Relaxed structures from a DFT study of the gas-phase reaction HfCp2Cl2 + Si(OH)2(OSiH3)2 → Hf(OSi(OH)(OSiH3)2)Cp2Cl + HCl; second reactant: a molecular model of a geminal silanol, surface modeled: silica

They can include metastable forms and fragments. Learned potentials proposed many of the starting structures.

A free molecule (10 C, 1 Cl, 17 H, 1 Hf, 4 O and 3 Si atoms, singlet), relaxed in ωB97X-D3(BJ):
36
pbc="F F F"
Hf 0.323 0.298 1.192
C -1.403 -1.281 2.115
H -2.45 -1.012 1.985
C -0.628 -2.037 1.211
H -0.973 -2.444 0.261
C 0.698 -2.1 1.713
H 1.535 -2.616 1.242
C 0.722 -1.426 2.968
H 1.588 -1.32 3.62
C -0.567 -0.905 3.206
H -0.871 -0.303 4.062
C 1.777 2.302 1.69
H 1.318 3.149 2.197
C 2.38 1.186 2.316
H 2.503 1.046 3.389
C 2.815 0.294 1.294
H 3.334 -0.651 1.445
C 2.473 0.865 0.044
H 2.634 0.413 -0.934
C 1.82 2.099 0.288
H 1.392 2.757 -0.467
Cl -1.367 1.953 1.793
O -0.245 0.122 -0.696
Si -1.615 -0.086 -1.52
O -2.925 0.231 -0.603
H -2.817 0.938 0.048
O -1.775 -1.62 -2.039
Si -1.823 -2.296 -3.536
H -1.811 -3.769 -3.36
H -0.634 -1.89 -4.329
H -3.054 -1.892 -4.26
O -1.551 0.872 -2.846
Si -0.451 2.014 -3.269
H 0.911 1.426 -3.381
H -0.852 2.575 -4.581
H -0.411 3.104 -2.258

The reactants' complex (10 C, 2 Cl, 18 H, 1 Hf, 4 O and 3 Si atoms, singlet), relaxed in ωB97X-D3(BJ):
38
pbc="F F F"
Hf -2.062 0.749 0.375
C -1.661 0.656 -2.108
H -0.813 1.195 -2.526
C -2.963 1.169 -1.929
H -3.295 2.179 -2.165
C -3.76 0.147 -1.342
H -4.81 0.24 -1.065
C -2.942 -0.991 -1.162
H -3.259 -1.946 -0.745
C -1.63 -0.672 -1.608
H -0.758 -1.326 -1.587
C -1.307 0.563 2.756
H -0.911 1.461 3.229
C -2.66 0.156 2.743
H -3.491 0.686 3.203
C -2.759 -1.019 1.956
H -3.674 -1.575 1.754
C -1.446 -1.365 1.521
H -1.164 -2.218 0.907
C -0.554 -0.389 2.013
H 0.517 -0.357 1.826
Cl -0.094 2.185 0.161
Cl -3.633 2.487 0.917
O 1.314 -2.092 -0.411
H 1.711 -2.923 -0.136
Si 2.347 -0.84 -0.637
O 1.669 0.248 -1.634
H 1.17 0.964 -1.207
O 2.681 -0.171 0.807
Si 3.246 1.242 1.433
H 3.236 2.309 0.404
H 4.638 1.028 1.907
H 2.388 1.62 2.581
O 3.705 -1.41 -1.323
Si 4.969 -0.661 -2.066
H 5.228 0.648 -1.41
H 4.668 -0.445 -3.502
H 6.161 -1.531 -1.929
